Relaxed surfaces of HfSnCa2N4 (C2/m)

Miller indices refer to the conventional cell with roughly a = 11.0 Å, b = 3.3 Å, c = 5.7 Å, beta = 99.9°. A slab's termination, or an adsorbate's site, needn't be the most stable one. Unless it was free, the lattice is the bulk crystal's, which may come from another functional.

A (101) slab (10 Ca, 5 Hf, 20 N and 5 Sn atoms), relaxed in r2SCAN+rVV10:
40
Lattice="3.2735 0 0 0 13.3914 0 0 0 24.7241" pbc="T T F"
Ca 1.637 4.929 7.499
Ca 1.637 11.615 7.481
N 0 0.107 7.564
N 0 6.841 7.627
N 0 9.818 7.701
Sn 1.637 1.545 7.766
N 0 3.097 7.753
Hf 1.637 8.257 7.789
N 1.637 8.354 9.883
N 1.637 1.679 9.982
Hf 0 3.196 9.978
N 1.637 4.676 10.02
Ca 0 6.475 10.012
Sn 0 9.936 9.955
Ca 0 13.221 9.991
N 1.637 11.42 10.09
N 0 3.272 12.256
Ca 1.637 8.145 12.338
N 0 9.982 12.28
Ca 1.637 1.423 12.386
Sn 1.637 4.784 12.362
Hf 1.637 11.48 12.362
N 0 12.977 12.444
N 0 6.296 12.468
N 1.637 11.539 14.634
Ca 0 3.092 14.712
N 1.637 4.892 14.704
Hf 0 6.372 14.746
N 1.637 7.889 14.743
Ca 0 9.738 14.733
N 1.637 1.214 14.841
Sn 0 13.023 14.769
Hf 1.637 1.311 16.935
N 0 6.471 16.971
Sn 1.637 8.023 16.958
N 0 13.141 17.023
N 0 2.727 17.097
Ca 1.637 4.639 17.225
N 0 9.46 17.16
Ca 1.637 11.344 17.243

A (31-1) slab (10 Ca, 5 Hf, 20 N and 5 Sn atoms), relaxed in r2SCAN+rVV10:
40
Lattice="6.5843 0 0 -3.2062 6.743 0 0 0 24.6174" pbc="T T F"
Ca 0.022 0.111 7.49
Ca 3.307 0.153 7.479
N 1.634 2.016 7.582
N 4.984 2.03 7.571
N 1.747 5.037 7.719
Sn 3.308 3.446 7.763
Hf 0.002 3.468 7.774
N -1.51 5.085 7.774
N -0.011 3.552 9.836
N 3.336 3.608 9.93
Hf -1.607 5.167 9.942
Ca 1.682 1.743 9.973
Ca 4.938 1.711 9.986
Sn 1.723 5.159 9.952
N 0.082 6.644 10.042
N -3.162 6.693 10.072
N -1.616 5.202 12.185
N 1.715 5.22 12.191
Hf 0 0 12.309
Sn 3.292 0 12.309
Ca 0.041 3.385 12.285
Ca 3.337 3.358 12.332
N 1.663 1.523 12.426
N 4.994 1.541 12.432
N 6.54 0.05 14.546
N 3.296 0.099 14.576
Ca -1.56 5.032 14.631
Ca 1.696 5 14.645
Sn 1.655 1.584 14.665
Hf 4.985 1.576 14.675
N 0.042 3.135 14.688
N 3.389 3.191 14.782
N 4.888 1.658 16.843
Hf 3.376 3.275 16.844
N 1.631 1.706 16.898
Sn 0.07 3.297 16.854
N -1.606 4.713 17.046
N 1.744 4.727 17.035
Ca 0.071 6.59 17.138
Ca 3.356 6.632 17.128
